Relaxed point defects in Bi2Se3O10 (C2/c)

Each is one defect in a periodic cell, named by the atoms that it adds and removes. Nearby atoms may have rearranged, and its site needn't be the most stable one. Unless it was free, the lattice is the bulk crystal's, which may come from another functional.

One O vacancy (Bi12O59Se18, charge +1, atomic moments summing to 0.7 μB), loosely relaxed in r2SCAN:
89
Lattice="-4.8414 3.7838 -7.4423 3.1583 -7.5676 -7.4482 -7.9997 -11.3514 0.0059" pbc="T T T"
O -4.502 -8.509 -13.142
O -8.177 -12.38 -12.979
Se -2.506 -4.59 -13.015
O -1.173 -3.67 -12.557
Bi -5.681 -10.186 -12.241
O -5.923 -13.432 -11.991
O -5.931 -5.839 -12.006
O -2.761 -5.49 -11.656
Se -9.023 -11.95 -11.54
O -6.466 -8.32 -11.268
O -8.011 -10.579 -11.132
O -0.06 -6.834 -10.979
Se -5.37 -14.614 -10.9
Se -5.323 -7.024 -10.947
O -3.768 -9.704 -10.71
O -3.793 -1.98 -10.654
O -8.495 -13.09 -10.391
Bi -8.872 -8.728 -10.093
Bi -0.887 -4.954 -9.994
O -5.308 -3.869 -9.765
O -5.43 -11.412 -9.735
O -6.041 -14.185 -9.397
O -5.959 -6.595 -9.408
Se -4.05 -10.582 -9.33
Se -4.028 -2.904 -9.308
O -9.893 -10.475 -9.18
O -2.111 -6.602 -9.174
O -10.811 -7.875 -8.968
O -2.789 -11.585 -8.94
O -2.704 -3.801 -8.881
Bi -7.27 -12.499 -8.562
Bi 0.699 -8.687 -8.58
Bi -7.103 -4.914 -8.638
O -7.573 -9.227 -8.275
O -7.514 -1.692 -8.282
O 0.433 -5.523 -8.245
O -4.244 -9.652 -7.977
O -4.343 -2.045 -7.93
Se -2.891 -14.369 -7.75
Se -2.764 -7.046 -7.656
Se -2.713 0.56 -7.72
O -0.091 -10.562 -7.572
O -8.083 -6.715 -7.586
O -0.1 -3.018 -7.61
O -1.603 -8.331 -7.314
Se -7.002 -15.667 -7.169
Se -7.017 -8.058 -7.177
O -1.638 -0.738 -7.234
Se -6.957 -0.508 -7.19
O -5.424 -13.034 -6.957
O -5.341 -5.442 -6.997
O -5.367 2.109 -6.934
O -2.182 -13.345 -6.59
O -10.185 -9.596 -6.593
O -2.181 -5.848 -6.589
Bi -2.396 -10.218 -6.344
Bi -2.492 -2.612 -6.29
Bi -10.437 -6.771 -6.132
O -6.986 -11.218 -5.983
O 1.064 -7.401 -5.969
O -7.042 -3.772 -5.992
O -7.807 -8.454 -5.705
O 0.257 -4.677 -5.684
Se -5.665 -12.14 -5.58
Se -5.669 -4.616 -5.592
O -3.564 -8.531 -5.479
O -3.678 -0.938 -5.453
O -4.342 -11.23 -5.179
O -4.404 -3.644 -5.144
Bi -8.854 -10.227 -4.817
Bi -0.87 -6.389 -4.821
O -1.174 -2.01 -4.534
O -5.872 -5.598 -4.275
O -5.913 -13.074 -4.235
Se -4.256 -8.168 -3.964
O -9.731 -8.278 -3.93
Se -4.351 -0.556 -3.933
O -1.706 -4.516 -3.837
O -3.14 -6.849 -3.567
Se -0.571 -3.205 -3.473
O -6.907 -9.679 -3.24
O -3.648 -9.358 -2.906
O -3.762 -1.758 -2.868
Bi -3.975 -4.973 -2.625
O -8.606 -11.314 -2.221
O -1.226 -2.783 -1.957
Se -7.171 -10.564 -1.86
O -5.005 -6.748 -1.661
O -7.234 -9.657 -0.476

One O vacancy (Bi12O59Se18, charge -1, atomic moments summing to 0.8 μB), loosely relaxed in r2SCAN:
89
Lattice="-4.8414 3.7838 -7.4423 3.1583 -7.5676 -7.4482 -7.9997 -11.3514 0.0059" pbc="T T T"
O -4.233 -8.731 -13.145
Se -2.42 -4.252 -13.03
O -8.437 -12.355 -12.911
O -8.669 -15.265 -12.524
Bi -5.738 -10.127 -12.252
O -6.023 -5.759 -11.977
O -5.872 -13.456 -11.946
O -2.656 -5.237 -11.669
Se -9.075 -11.872 -11.401
O -6.458 -8.256 -11.371
O -7.974 -10.513 -11.134
Se -5.329 -6.932 -10.975
Se -5.262 -14.609 -10.836
O -3.853 -9.546 -10.576
O -3.785 -2.026 -10.613
O -8.452 -13.037 -10.327
Bi -0.812 -4.889 -10.195
Bi -8.832 -8.688 -9.983
O -5.362 -11.466 -9.688
O -5.306 -3.934 -9.72
O -5.971 -14.176 -9.352
O -5.964 -6.593 -9.428
Se -4.077 -10.519 -9.256
O -2.003 -6.596 -9.273
Se -4.021 -2.984 -9.28
O -9.839 -10.489 -9.201
O -2.706 -11.37 -8.871
O -10.793 -7.871 -8.866
O -2.673 -3.859 -8.895
Bi -7.236 -4.917 -8.597
Bi -7.244 -12.555 -8.459
Bi 0.754 -8.669 -8.368
O -7.435 -9.329 -8.297
O 0.519 -5.581 -8.292
O -7.469 -1.712 -8.298
O -4.37 -9.68 -7.854
O -4.333 -2.144 -7.886
Se -2.705 -6.988 -7.776
O -8.081 -6.87 -7.764
Se -2.638 0.479 -7.724
Se -2.586 -14.537 -7.591
O -8.024 -14.448 -7.561
O -0.043 -10.599 -7.429
O -1.682 -8.375 -7.434
O -1.607 -0.875 -7.346
Se -6.884 -15.756 -7.23
Se -6.949 -8.103 -7.21
Se -6.872 -0.555 -7.214
O -9.384 -4.367 -7.075
O -5.334 2.357 -6.959
O -5.356 -13.109 -6.856
O -5.798 -5.28 -6.757
O -2.055 -5.863 -6.667
O -2.128 -13.237 -6.552
O -10.027 -9.714 -6.639
Bi -2.464 -10.19 -6.35
Bi -10.333 -6.459 -6.241
Bi -2.49 -2.714 -6.217
O 0.677 -7.727 -6.059
O -6.932 -11.252 -5.988
O -7.72 -8.474 -5.731
O 0.506 -4.824 -5.685
Se -5.622 -12.161 -5.525
O -3.621 -8.484 -5.492
O -3.653 -0.979 -5.507
Se -5.869 -4.311 -5.363
O -4.305 -11.237 -5.139
O -4.245 -3.822 -5.107
Bi -0.786 -6.428 -4.873
Bi -8.817 -10.241 -4.781
O -1.122 -1.933 -4.537
O -5.896 -13.021 -4.14
O -5.898 -5.406 -4.06
Se -4.323 -8.107 -3.983
O -1.676 -4.409 -3.957
Se -4.292 -0.522 -3.974
O -9.504 -8.383 -3.716
O -3.148 0.805 -3.69
O -3.206 -6.818 -3.561
Se -0.57 -3.149 -3.456
O -6.81 -9.778 -3.259
O -3.764 -9.32 -2.918
O -3.711 -1.678 -2.902
Bi -4.018 -4.894 -2.706
O -8.576 -11.349 -2.218
Se -7.151 -10.59 -1.855
O -1.265 -2.799 -1.941
O -5.149 -6.58 -1.675
O -7.277 -9.596 -0.535

One O vacancy (Bi12O59Se18, charge -3, atomic moments summing to 0.7 μB), loosely relaxed in r2SCAN:
89
Lattice="-4.8414 3.7838 -7.4423 3.1583 -7.5676 -7.4482 -7.9997 -11.3514 0.0059" pbc="T T T"
O -2.096 -4.92 -14.398
O -4.165 -9.001 -13.306
Se -2.259 -3.897 -13.011
O -8.344 -12.22 -12.893
Bi -5.81 -10.32 -12.591
O -8.465 -15.251 -12.512
O -6.158 -5.638 -11.958
O -5.83 -13.566 -11.859
O -2.576 -4.956 -11.677
O -6.526 -8.162 -11.593
Se -9.07 -11.805 -11.394
O -8.004 -10.451 -11.106
Se -5.492 -6.9 -10.996
Se -5.252 -14.694 -10.727
O -3.818 -2.093 -10.608
O -3.967 -9.536 -10.542
O -8.451 -12.979 -10.324
Bi -0.764 -4.833 -10.331
Bi -8.76 -8.622 -9.958
O -5.297 -11.639 -9.644
O -5.242 -4.072 -9.626
O -6.226 -6.686 -9.477
O -6.075 -14.28 -9.291
Se -4.1 -10.559 -9.266
O -1.974 -6.591 -9.321
Se -3.998 -3.05 -9.267
O -9.823 -10.449 -9.193
O -2.665 -11.335 -8.946
O -2.593 -3.834 -8.874
O -10.763 -7.819 -8.832
O -7.364 -1.666 -8.467
Bi -7.259 -12.58 -8.427
Bi -7.381 -4.856 -8.443
O -7.404 -9.339 -8.297
O 0.532 -5.61 -8.225
Bi 0.778 -8.579 -8.145
Se -2.997 -14.12 -7.861
Se -2.722 -7.013 -7.866
O -4.313 -2.177 -7.885
O -4.438 -9.808 -7.819
O -8.107 -6.911 -7.689
Se -2.607 0.486 -7.727
O -1.776 -8.442 -7.509
O -0.036 -3.093 -7.482
O -1.597 -0.906 -7.392
O 0.039 -10.633 -7.326
Se -6.808 -0.602 -7.268
Se -6.914 -15.791 -7.159
Se -6.92 -8.122 -7.187
O -5.375 -13.2 -6.753
O -5.786 -5.262 -6.799
O -2.094 -5.953 -6.677
O -8.875 -4.39 -6.71
O -2.275 -13.132 -6.633
O -9.958 -9.751 -6.631
Bi -2.52 -10.216 -6.294
Bi -10.188 -6.273 -6.264
Bi -2.469 -2.723 -6.221
O 0.565 -7.801 -6.075
O -6.964 -11.324 -6.006
O -7.627 -8.561 -5.706
O 0.426 -4.862 -5.635
O -3.619 -0.964 -5.555
Se -5.664 -12.205 -5.465
O -3.764 -8.547 -5.479
Se -5.912 -4.35 -5.364
O -4.357 -11.267 -5.092
O -4.306 -3.79 -5.118
Bi -0.784 -6.594 -4.933
Bi -8.811 -10.34 -4.741
O -1.109 -1.917 -4.534
O -5.956 -13.015 -4.061
O -5.865 -5.493 -4.11
Se -4.403 -8.093 -3.955
O -1.788 -4.353 -3.955
Se -4.271 -0.536 -4.005
O -3.135 0.809 -3.736
O -9.403 -8.506 -3.61
O -3.232 -6.823 -3.607
O -6.775 -9.874 -3.35
Se -0.615 -3.167 -3.436
O -3.707 -1.695 -2.961
O -3.897 -9.282 -2.848
Bi -3.927 -4.84 -2.82
O -8.563 -11.304 -2.181
Se -7.117 -10.559 -1.874
O -1.211 -2.763 -1.907
O -5.037 -6.604 -1.669
O -7.207 -9.441 -0.66

One interstitial Bi atom (Bi13O60Se18, charge +1), loosely relaxed in r2SCAN:
91
Lattice="-4.8414 3.7838 -7.4423 3.1583 -7.5676 -7.4482 -7.9997 -11.3514 0.0059" pbc="T T T"
O -2.247 -5.027 -14.215
O -4.365 -8.701 -13.22
Se -2.018 -3.65 -13.159
O -8.447 -12.394 -12.925
O -8.411 -15.269 -12.679
Bi -3.838 -5.936 -12.702
Bi -5.738 -10.345 -12.426
O -5.929 -13.47 -11.897
O -5.977 -6.136 -11.883
O -2.605 -4.344 -11.652
Se -9.119 -11.968 -11.417
O -6.56 -8.585 -11.186
O -0.02 -6.715 -11.132
O -7.996 -10.685 -11.036
Se -5.315 -14.635 -10.797
O -3.872 -9.65 -10.693
Se -5.54 -7.318 -10.679
O -4.047 -1.95 -10.474
O -8.543 -13.185 -10.346
Bi -0.687 -4.744 -10.102
Bi -8.877 -8.795 -10.043
O -5.375 -11.564 -9.759
O -5.135 -4.249 -9.783
Se -4.133 -10.566 -9.35
O -2.115 -6.416 -9.439
O -6.081 -14.233 -9.323
O -6.363 -6.822 -9.307
Se -4.071 -3.058 -9.257
O -9.961 -10.521 -9.236
O -2.742 -11.351 -8.883
O -2.587 -3.684 -8.865
O -10.711 -7.785 -8.845
Bi -7.154 -4.857 -8.564
Bi -7.323 -12.579 -8.526
Bi 0.676 -8.526 -8.541
O 0.531 -5.606 -8.299
O -7.633 -9.193 -8.194
O -4.196 -17.202 -7.975
Se -2.783 -6.95 -7.958
O -4.476 -9.714 -7.949
O -1.86 -8.425 -7.812
O -4.566 -2.417 -7.807
Se -2.741 -14.453 -7.667
Se -2.702 0.439 -7.74
O -0.06 -3.136 -7.528
O 0.141 -10.507 -7.35
O -7.938 -6.626 -7.377
O -1.673 -0.948 -7.437
Se -6.875 -0.694 -7.3
Se -6.891 -15.774 -7.202
O -9.467 -4.232 -7.188
Se -6.99 -8.09 -7.075
O -5.344 -13.008 -6.966
O -5.239 -5.475 -7.012
O -2.069 -5.915 -6.789
O -2.221 -13.207 -6.584
O -10.047 -9.799 -6.65
Bi -2.637 -10.183 -6.536
Bi -10.131 -6.343 -6.365
Bi -2.456 -2.708 -6.271
O 0.221 -7.981 -6.098
O -6.991 -3.831 -6.072
O -6.997 -11.24 -6.037
O 0.515 -4.949 -5.695
Se -5.647 -12.106 -5.617
O -7.819 -8.459 -5.629
Se -5.622 -4.651 -5.636
O -3.364 -8.416 -5.452
O -3.639 -0.939 -5.546
O -4.378 -11.091 -5.238
O -4.407 -3.661 -5.095
Bi -0.92 -6.453 -4.941
Bi -8.849 -10.277 -4.778
O -1.135 -1.89 -4.577
O -5.856 -13.016 -4.254
O -5.873 -5.606 -4.302
Se -4.256 -8.125 -3.996
O -1.82 -4.327 -4.034
Se -4.285 -0.473 -4.032
O -9.512 -8.439 -3.628
O -3.249 -6.765 -3.549
Se -0.668 -3.135 -3.481
O -6.82 -9.764 -3.254
O -3.717 -1.643 -2.957
O -3.682 -9.252 -2.867
Bi -4.091 -4.86 -2.751
O -8.506 -11.451 -2.237
O -1.4 -2.775 -1.972
Se -7.135 -10.591 -1.86
O -5.329 -6.481 -1.76
O -2.795 -5.489 -0.951

One interstitial Bi atom (Bi13O60Se18, charge +3), loosely relaxed in r2SCAN:
91
Lattice="-4.8414 3.7838 -7.4423 3.1583 -7.5676 -7.4482 -7.9997 -11.3514 0.0059" pbc="T T T"
O -4.428 -8.592 -13.138
Se -2.657 -5.217 -12.891
O -1.398 -4.094 -12.781
O -8.877 -12.581 -12.641
Bi -5.566 -10.253 -12.256
O -5.742 -13.256 -12.155
O -5.966 -5.926 -11.976
O -2.828 -5.791 -11.369
O -6.512 -8.387 -11.279
Se -9.446 -11.658 -11.249
O -3.595 -2.443 -11.175
O -8.09 -10.576 -11.025
Se -5.5 -14.356 -10.862
Se -5.394 -7.088 -10.857
O -3.806 -9.559 -10.576
Bi -8.769 -8.48 -10.117
Bi -0.633 -4.914 -10.107
O -9.107 -12.762 -10.004
O -6.673 -13.847 -9.758
O -5.291 -3.802 -9.763
O -5.343 -11.469 -9.711
Se -3.826 -2.995 -9.609
O -6.124 -6.634 -9.384
Se -4.068 -10.519 -9.252
O -9.941 -10.172 -9.141
O -1.306 -6.767 -9.085
O -2.666 -4.035 -9.046
O -2.714 -11.395 -8.85
O -10.585 -7.399 -8.817
Bi -7.568 -11.917 -8.634
Bi 0.65 -9.066 -8.632
Bi -7.148 -4.845 -8.474
O -3.954 -1.796 -8.494
O -7.51 -9.206 -8.28
O 0.704 -4.974 -8.264
O -7.632 -2.087 -8.232
O -4.252 -17.058 -7.85
Se -2.436 -7.12 -7.851
O -0.155 -10.959 -7.765
O -4.353 -9.699 -7.834
Se -10.709 -10.51 -7.662
Se -2.734 -14.567 -7.563
O -8.079 -13.83 -7.552
Se -6.7 -14.855 -7.521
O -8.061 -6.748 -7.505
O -1.605 -8.611 -7.445
Se -6.955 -0.835 -7.268
Se -6.868 -8.062 -7.189
O -9.549 -4.492 -7.185
O -9.564 -11.735 -7.116
O -5.367 -5.564 -6.981
O -5.093 -12.833 -6.834
O -10.122 -9.277 -6.609
O -1.918 -6.092 -6.601
O -5.522 1.292 -6.647
O -2.098 -13.365 -6.538
Bi -2.47 -10.396 -6.367
Bi -10.061 -6.519 -6.407
Bi -2.391 -2.506 -6.439
O -6.994 -11.221 -6.055
Bi 2.17 -6.009 -6.121
O 0.844 -8.117 -5.969
O -6.795 -3.667 -5.981
O -6.861 -15.384 -5.881
O -7.489 -8.485 -5.669
Se -5.495 -4.635 -5.607
O -3.72 -0.989 -5.586
Se -5.608 -11.971 -5.547
O -3.285 -8.456 -5.359
O -4.116 -3.78 -5.314
O -4.428 -10.875 -5.071
Bi -8.839 -10.101 -4.922
Bi -1.308 -7.054 -4.648
O -1.212 -2.309 -4.591
O -5.745 -5.519 -4.228
O -5.844 -12.807 -4.132
O -9.641 -8.131 -4.021
Se -4.241 -0.53 -4.032
Se -4.295 -8.303 -3.946
O -1.624 -4.889 -3.937
O -3.055 0.776 -3.785
Se -0.588 -3.54 -3.574
O -3.258 -6.963 -3.41
O -7.15 -9.624 -3.13
O -3.652 -1.787 -3.03
O -3.73 -9.407 -2.8
Bi -4.06 -4.991 -2.49
O -1.297 -3.144 -2.066
O -0.436 -0.235 -1.8
Se -7.214 -10.503 -1.745
O -5.376 -6.602 -1.685

One interstitial Bi atom (Bi13O60Se18, charge +5, atomic moments summing to 1.8 μB), loosely relaxed in r2SCAN:
91
Lattice="-4.8414 3.7838 -7.4423 3.1583 -7.5676 -7.4482 -7.9997 -11.3514 0.0059" pbc="T T T"
O -7.174 -11.585 -14.577
Se -2.429 -4.628 -13.208
O -4.178 -8.498 -13.047
O -1.019 -3.881 -12.72
O -8.973 -12.559 -12.562
Bi -5.549 -10.16 -12.214
O -5.871 -5.75 -11.996
O -5.953 -13.465 -11.941
O -2.754 -5.546 -11.845
O -6.369 -8.25 -11.276
Se -9.382 -11.746 -11.075
O -8.116 -10.528 -11.098
O -0.049 -6.881 -11.068
Se -5.227 -6.938 -10.947
O -3.695 -2.194 -10.873
Se -5.402 -14.599 -10.817
O -3.8 -9.747 -10.692
Bi -1.059 -4.957 -10.321
O -8.694 -12.92 -10.061
Bi -8.645 -8.594 -10.051
O -5.501 -3.633 -9.756
O -5.262 -11.633 -9.638
O -5.813 -6.517 -9.396
Se -4.014 -2.937 -9.429
O -6.192 -14.275 -9.329
Se -3.969 -10.644 -9.298
O -2.107 -6.692 -9.29
O -2.566 -11.484 -8.977
O -9.84 -10.273 -9.018
O -2.893 -4.072 -9.009
O -10.613 -7.562 -8.802
Bi 0.704 -8.692 -8.656
Bi -7.091 -4.947 -8.599
Bi -7.248 -12.425 -8.469
O -7.314 -9.405 -8.337
O 0.05 -5.61 -8.331
O -7.295 -1.613 -8.265
O -4.089 -1.897 -8.143
O -4.668 -17.637 -7.863
Se -2.404 -13.765 -7.898
O -4.204 -9.727 -7.948
O -7.973 -6.964 -7.763
Se -2.694 -7.037 -7.729
O -0.357 -2.982 -7.658
Se -2.691 0.6 -7.65
O -0.001 -10.491 -7.425
O -1.556 -8.309 -7.347
Se 0.567 -4.374 -7.322
Se -6.873 -8.221 -7.204
O -9.556 -11.957 -7.066
Se -6.878 -0.429 -7.136
O -5.356 2.04 -7.125
Bi -4.502 -15.586 -7.038
O -5.44 -5.607 -6.873
O -1.631 -12.886 -6.679
O -2.113 -5.83 -6.683
O -5.526 -13.319 -6.625
O -10.253 -9.579 -6.422
Bi -2.541 -2.588 -6.363
Bi -2.349 -10.194 -6.311
Bi -9.962 -7.3 -6.159
O 1.159 -7.401 -6.126
O -6.802 -11.14 -5.927
O -6.994 -3.754 -5.943
O -7.918 -8.512 -5.819
O 0.147 -4.718 -5.745
O -3.651 -8.555 -5.539
Se -5.685 -4.686 -5.521
O -3.812 -0.992 -5.537
Se -5.618 -12.174 -5.395
O -4.145 -11.461 -5.172
O -4.321 -3.773 -5.179
Bi -8.847 -10.403 -4.751
Bi -0.855 -6.601 -4.824
O -1.187 -2.064 -4.585
O -5.861 -5.518 -4.107
O -9.687 -8.322 -3.98
Se -4.202 -8.065 -4.008
Se -4.393 -0.595 -3.986
O -5.956 -12.853 -3.935
O -1.571 -4.616 -3.903
O -3.079 -6.707 -3.839
Se -0.579 -3.213 -3.481
O -7.088 -9.585 -3.046
O -3.522 -9.228 -2.957
O -3.767 -1.803 -2.951
Bi -3.709 -4.718 -2.911
O -8.36 -11.77 -2.402
O -1.476 -2.944 -2.045
Se -7.212 -10.713 -1.845
O -4.439 -6.52 -1.653

One interstitial Bi atom (Bi13O60Se18, charge -1), loosely relaxed in r2SCAN:
91
Lattice="-4.8414 3.7838 -7.4423 3.1583 -7.5676 -7.4482 -7.9997 -11.3514 0.0059" pbc="T T T"
O -4.508 -8.456 -13.079
Se -2.504 -4.615 -12.998
O -8.532 -12.314 -12.944
O -1.17 -3.7 -12.634
Bi -5.575 -10.107 -12.095
O -5.838 -5.66 -12.071
O -6.065 -13.3 -11.995
O -2.793 -5.416 -11.584
Se -9.164 -11.914 -11.401
O -6.543 -8.077 -11.269
O 0.012 -6.641 -11.157
Se -5.425 -14.522 -10.97
O -8.04 -10.644 -10.964
O -3.621 -2.344 -11.043
Se -5.357 -6.827 -10.918
O -8.55 -13.126 -10.364
O -3.776 -9.411 -10.379
Bi -8.926 -8.67 -10.104
Bi -0.853 -4.791 -10.065
O -5.308 -11.368 -9.673
O -6.047 -14.122 -9.451
O -6.001 -6.23 -9.468
O -5.16 -3.613 -9.412
O -10.212 -10.356 -9.293
O -1.857 -6.674 -9.305
Se -3.849 -2.493 -9.349
Se -3.989 -10.494 -9.151
O -10.901 -7.701 -9.097
O -2.538 -3.563 -8.913
Bi -7.666 -4.693 -8.754
Bi -7.225 -12.378 -8.631
O -2.575 -11.256 -8.641
Bi 0.882 -8.908 -8.57
O -7.578 -9.365 -8.401
O 0.54 -5.374 -8.366
O -8.383 -6.943 -8.083
O -7.556 -1.981 -8.14
O -4.249 -17.134 -7.985
Se -2.492 -7.279 -7.842
Se -2.776 0.511 -7.774
O 0.045 -10.8 -7.709
O -4.358 -9.749 -7.718
Se -2.71 -14.561 -7.595
O -7.918 -14.248 -7.569
O -9.583 -12.133 -7.52
O -1.416 -8.585 -7.498
Bi -4.395 -4.921 -7.511
Se -7.162 -8.012 -7.422
Se -6.886 -15.622 -7.207
O -9.603 -4.551 -7.21
Se -6.909 -0.764 -7.174
O -5.307 -12.903 -7.112
O -6.424 -5.325 -7.108
O -4.205 -2.907 -6.917
O -5.364 1.93 -6.817
O -10.175 -9.624 -6.734
O -1.972 -6.066 -6.746
O -2.124 -13.402 -6.519
Bi -2.365 -10.331 -6.282
Bi -10.493 -6.42 -6.324
Bi -2.134 -2.61 -6.32
O 1.067 -7.486 -6.117
O -6.974 -11.227 -6.016
O -7.869 -8.339 -5.891
O 0.292 -4.7 -5.78
Se -5.622 -12.127 -5.684
O -3.428 -8.455 -5.615
O -3.162 -0.803 -5.483
O -6.893 -3.529 -5.39
O -4.337 -11.207 -5.185
O -4.683 -5.174 -5.221
Se -6.435 -5.14 -5.03
Bi -8.936 -10.115 -4.895
Bi -0.706 -6.463 -4.789
O -5.829 -13.166 -4.417
O -0.882 -1.997 -4.389
Se -4.298 -8.09 -4.197
Se -4.094 -0.487 -4.081
O -9.73 -8.225 -3.933
O -1.531 -4.532 -3.85
O -3.188 -6.899 -3.532
Se -0.333 -3.29 -3.462
O -7.061 -9.476 -3.282
O -6.227 -4.886 -3.3
O -3.963 -9.387 -3.158
O -3.539 -1.681 -2.997
Bi -4.146 -4.94 -2.651
O -8.69 -11.234 -2.306
Se -7.29 -10.433 -1.949
O -0.897 -2.896 -1.888
O -5.106 -6.694 -1.654

One interstitial Bi atom (Bi13O60Se18, charge +4, atomic moments summing to 0.9 μB), loosely relaxed in r2SCAN:
91
Lattice="-4.8414 3.7838 -7.4423 3.1583 -7.5676 -7.4482 -7.9997 -11.3514 0.0059" pbc="T T T"
O -7.161 -11.624 -14.569
Se -2.405 -4.599 -13.206
O -4.18 -8.511 -13.066
O -1.005 -3.847 -12.696
O -9.022 -12.538 -12.55
Bi -5.501 -10.118 -12.295
O -5.85 -5.751 -12.011
O -5.969 -13.469 -11.949
O -2.738 -5.549 -11.869
O -6.38 -8.241 -11.284
Se -9.418 -11.724 -11.06
O -8.15 -10.515 -11.096
O -0.044 -6.886 -11.07
Se -5.225 -6.939 -10.955
O -3.69 -2.184 -10.867
Se -5.41 -14.595 -10.819
O -3.807 -9.761 -10.68
Bi -1.075 -4.99 -10.27
O -8.723 -12.901 -10.053
Bi -8.629 -8.577 -10.066
O -5.502 -3.625 -9.751
O -5.267 -11.671 -9.624
O -5.808 -6.504 -9.406
Se -4.018 -2.929 -9.429
O -6.216 -14.278 -9.339
Se -3.981 -10.673 -9.298
O -2.148 -6.698 -9.304
O -2.578 -11.513 -8.977
O -9.851 -10.258 -9.001
O -2.906 -4.07 -8.999
O -10.609 -7.547 -8.804
Bi 0.683 -8.692 -8.621
Bi -7.082 -4.932 -8.595
Bi -7.265 -12.431 -8.466
O -7.311 -9.393 -8.345
O 0.079 -5.595 -8.326
O -7.301 -1.567 -8.275
O -4.082 -1.893 -8.138
O -4.66 -17.621 -7.861
Se -2.437 -13.818 -7.923
O -4.209 -9.762 -7.941
O -7.967 -6.954 -7.764
Se -2.735 -7.066 -7.74
O -0.36 -2.978 -7.66
Se -2.698 0.599 -7.638
O 0.018 -10.478 -7.431
O -1.553 -8.321 -7.369
Se 0.589 -4.362 -7.31
Se -6.875 -8.214 -7.204
Se -6.798 -0.413 -7.152
O -9.562 -11.955 -7.054
O -5.308 2.113 -7.144
Bi -4.504 -15.573 -7.034
O -5.429 -5.615 -6.883
O -1.693 -12.903 -6.716
O -2.15 -5.864 -6.686
O -5.537 -13.307 -6.618
O -10.263 -9.579 -6.406
Bi -2.547 -2.612 -6.354
Bi -2.296 -10.214 -6.345
Bi -9.97 -7.298 -6.159
O 1.173 -7.38 -6.115
O -6.967 -3.763 -5.966
O -6.807 -11.126 -5.921
O -7.923 -8.512 -5.826
O 0.128 -4.703 -5.738
O -3.603 -8.569 -5.535
Se -5.664 -4.701 -5.52
O -3.805 -1.013 -5.524
Se -5.622 -12.16 -5.39
O -4.149 -11.45 -5.165
O -4.309 -3.786 -5.181
Bi -0.874 -6.578 -4.871
Bi -8.864 -10.407 -4.737
O -1.185 -2.066 -4.59
O -5.877 -5.546 -4.126
O -9.681 -8.326 -3.98
Se -4.18 -8.084 -4.016
Se -4.39 -0.607 -3.976
O -5.967 -12.838 -3.931
O -1.572 -4.617 -3.887
O -3.057 -6.728 -3.814
Se -0.573 -3.212 -3.482
O -7.076 -9.558 -3.039
O -3.513 -9.246 -2.95
O -3.772 -1.806 -2.932
Bi -3.655 -4.769 -2.795
O -8.355 -11.74 -2.414
O -1.448 -2.919 -2.045
Se -7.207 -10.694 -1.847
O -4.501 -6.593 -1.696

One interstitial Se atom (Bi12O60Se19, charge +2), loosely relaxed in r2SCAN:
91
Lattice="-4.8414 3.7838 -7.4423 3.1583 -7.5676 -7.4482 -7.9997 -11.3514 0.0059" pbc="T T T"
Se -2.456 -4.611 -13.13
O -4.663 -8.405 -13.029
O -8.324 -12.27 -12.934
O -1.195 -3.655 -12.634
Bi -5.721 -10.161 -12.186
O -5.964 -13.456 -11.968
O -5.835 -5.791 -11.876
O -2.699 -5.617 -11.834
Se -8.982 -11.992 -11.393
O -6.555 -8.268 -11.207
O -7.907 -10.705 -10.872
Se -5.338 -7.026 -10.799
O -3.749 -2.083 -10.733
O -3.953 -9.584 -10.458
O -8.438 -13.295 -10.445
Bi -0.944 -5.034 -10.214
Bi -8.773 -8.709 -9.955
O -5.525 -3.741 -9.817
O -5.865 -14.264 -9.38
O -5.27 -11.62 -9.407
Se -4.112 -2.994 -9.42
O -10.15 -10.406 -9.335
O -2.264 -6.649 -9.335
O -5.991 -6.537 -9.306
Se -4.091 -10.519 -9.102
O -2.876 -4.009 -8.982
O -10.672 -7.651 -8.904
O -2.648 -11.259 -8.709
Bi -7.316 -12.776 -8.62
Bi 0.684 -8.496 -8.491
Bi -7.254 -4.864 -8.461
O 0.28 -5.978 -8.444
O -7.5 -9.278 -8.253
O -7.585 -1.572 -8.17
O -0.246 -3.498 -8.146
O -4.29 -2.158 -7.966
O -4.322 -17.278 -7.92
Se -2.803 -7.043 -7.791
Se -2.67 0.378 -7.806
Se -2.726 -14.592 -7.672
O -4.381 -9.662 -7.705
O -1.607 -1.039 -7.69
O -8.104 -6.792 -7.644
Se 0.918 -4.68 -7.521
O -0.042 -10.419 -7.405
O -1.534 -8.227 -7.357
O -9.584 -4.545 -7.346
Se -7.013 -8.08 -7.139
O -5.292 2.168 -7.098
Se -7.016 -0.44 -7.036
O -5.453 -5.496 -6.771
O -9.986 -9.866 -6.726
O -2.244 -5.772 -6.749
Bi -2.484 -2.91 -6.667
O -6.426 -13.784 -6.564
O -2.23 -13.432 -6.512
Bi -10.364 -6.443 -6.349
Bi -2.222 -10.101 -6.212
O -6.8 -10.952 -6.083
O 0.997 -7.549 -6.061
O -6.961 -3.515 -5.97
Se -5.257 -11.529 -5.911
O 0.251 -4.835 -5.939
O -7.901 -8.407 -5.716
Se -5.672 -4.447 -5.512
O -3.092 -8.199 -5.366
O -4.317 -3.503 -5.28
O -2.85 -1.172 -5.324
Se -6.542 -14.149 -4.958
Bi -1.079 -6.539 -4.987
O -4.358 -10.54 -4.921
Bi -8.8 -10.23 -4.808
O -0.191 -2.288 -4.489
O -5.644 -12.721 -4.411
Se -4.067 -0.736 -4.179
O -5.924 -5.188 -4.055
Se -4.152 -7.977 -3.999
O -1.678 -4.502 -3.95
O -9.672 -8.406 -3.792
O -3.191 0.699 -3.717
O -3.228 -6.56 -3.57
Se -8.489 -7.107 -3.498
O -6.954 -9.618 -3.199
Se -0.524 -3.602 -3.094
O -3.612 -9.081 -2.837
O -3.755 -1.709 -2.835
Bi -4.094 -4.753 -2.474
O -8.485 -11.513 -2.294
O -1.454 -2.847 -1.986
Se -7.188 -10.562 -1.861
O -5.196 -6.502 -1.694
